Relaxed structures from a DFT study of vanadium (V, which isn't a vacancy) on Ni's site in NiSi (Pnma)

They can include metastable forms and reference structures, such as a clean host or a free molecule. Learned potentials proposed many of the starting structures, and made any amorphous part.

A periodic cell (Ni47Si48V, net moment 1.1 μB), relaxed in r2SCAN:
96
Lattice="0 0 -11.137 0 -10.035 -5.5685 -10.221 0 -5.5685" pbc="T T T"
Ni -10.183 -9.195 -21.23
Si -9.306 -9.201 -19.025
Si -9.315 -5.857 -19.035
Ni -7.704 -7.526 -18.437
Ni -5.153 -7.506 -17.76
Si -6.754 -9.186 -17.167
Si -6.765 -5.843 -17.165
Si -8.589 -4.196 -16.262
Si -8.589 -0.822 -16.262
Si -8.577 -7.516 -16.242
Si -3.49 -7.505 -16.244
Ni -10.17 -9.193 -15.656
Ni -5.072 -9.173 -15.669
Ni -10.183 -5.858 -15.661
Ni -10.172 -2.509 -15.659
Ni -5.08 -5.759 -15.636
Ni -7.626 -9.182 -14.976
Ni -2.512 -9.177 -14.984
Ni -2.501 -5.89 -14.954
Ni -7.631 -5.844 -14.966
Ni -7.655 -2.509 -15.022
Si -6.022 -7.49 -14.403
Si -0.901 -7.53 -14.382
Si -6.038 -4.134 -14.324
Si -6.038 -0.884 -14.324
Si -9.315 -9.195 -13.466
Si -4.201 -9.168 -13.499
Si -9.306 -5.851 -13.457
Si -9.301 -2.509 -13.464
Si -4.217 -2.509 -13.466
Si -4.196 -5.851 -13.436
Ni -7.704 -7.526 -12.869
Ni -2.591 -7.531 -12.868
Ni -2.604 -4.171 -12.855
Ni -2.604 -0.846 -12.855
Ni -7.712 -4.182 -12.841
Ni -7.712 -0.835 -12.841
Ni -5.153 -7.546 -12.192
Ni -0.038 -7.521 -12.19
Ni -0.057 -4.186 -12.196
Ni -5.153 -4.189 -12.139
Ni -5.153 -0.829 -12.139
Si -6.765 -9.209 -11.596
Si -1.625 -9.189 -11.601
Si -6.754 -5.867 -11.599
Si -1.647 -5.855 -11.605
Si -6.747 -2.509 -11.58
Si -1.646 -2.509 -11.589
Si -8.577 -7.537 -10.674
Si -3.49 -7.547 -10.675
Si -8.586 -4.178 -10.653
Si -8.586 -0.839 -10.653
Si -3.467 -4.184 -10.65
Si -3.467 -0.833 -10.65
Ni -5.08 -9.293 -10.068
Ni -10.17 -5.86 -10.087
Ni -5.072 -5.879 -10.101
Ni -10.202 -2.509 -10.088
Ni -5.072 -2.509 -10.053
Ni -7.631 -9.208 -9.397
Ni -2.501 -9.162 -9.385
Ni -7.626 -5.87 -9.407
Ni -2.512 -5.876 -9.415
Ni -7.626 -2.509 -9.391
Ni -2.525 -2.509 -9.385
Si -6.022 -7.563 -8.834
Si -0.901 -7.522 -8.813
Si -6.02 -4.205 -8.829
Si -0.907 -4.188 -8.829
Si -6.02 -0.813 -8.829
Si -0.907 -0.83 -8.829
Si -4.196 -9.201 -7.867
Si -4.201 -5.885 -7.93
Si -9.319 -2.509 -7.89
Si -4.205 -2.509 -7.834
Ni -2.591 -7.521 -7.299
Ni -7.727 -4.2 -7.335
Ni -2.583 -4.206 -7.326
Ni -7.727 -0.817 -7.335
Ni -2.583 -0.811 -7.326
Ni -5.144 -4.252 -6.674
Ni -5.144 -0.765 -6.674
Ni -0.038 -7.532 -6.622
Ni -0.029 -4.183 -6.625
Ni -0.029 -0.835 -6.625
Si -6.802 -2.509 -6.123
Si -1.633 -2.509 -6.076
Si -1.647 -9.198 -6.036
Si -1.625 -5.863 -6.033
Si -3.39 -4.265 -5.147
Si -3.39 -0.753 -5.147
V -5.002 -2.509 -4.642
Ni -2.494 -2.509 -3.886
Si -0.928 -4.185 -3.254
Si -0.928 -0.832 -3.254
Ni -0.057 -0.831 -1.059
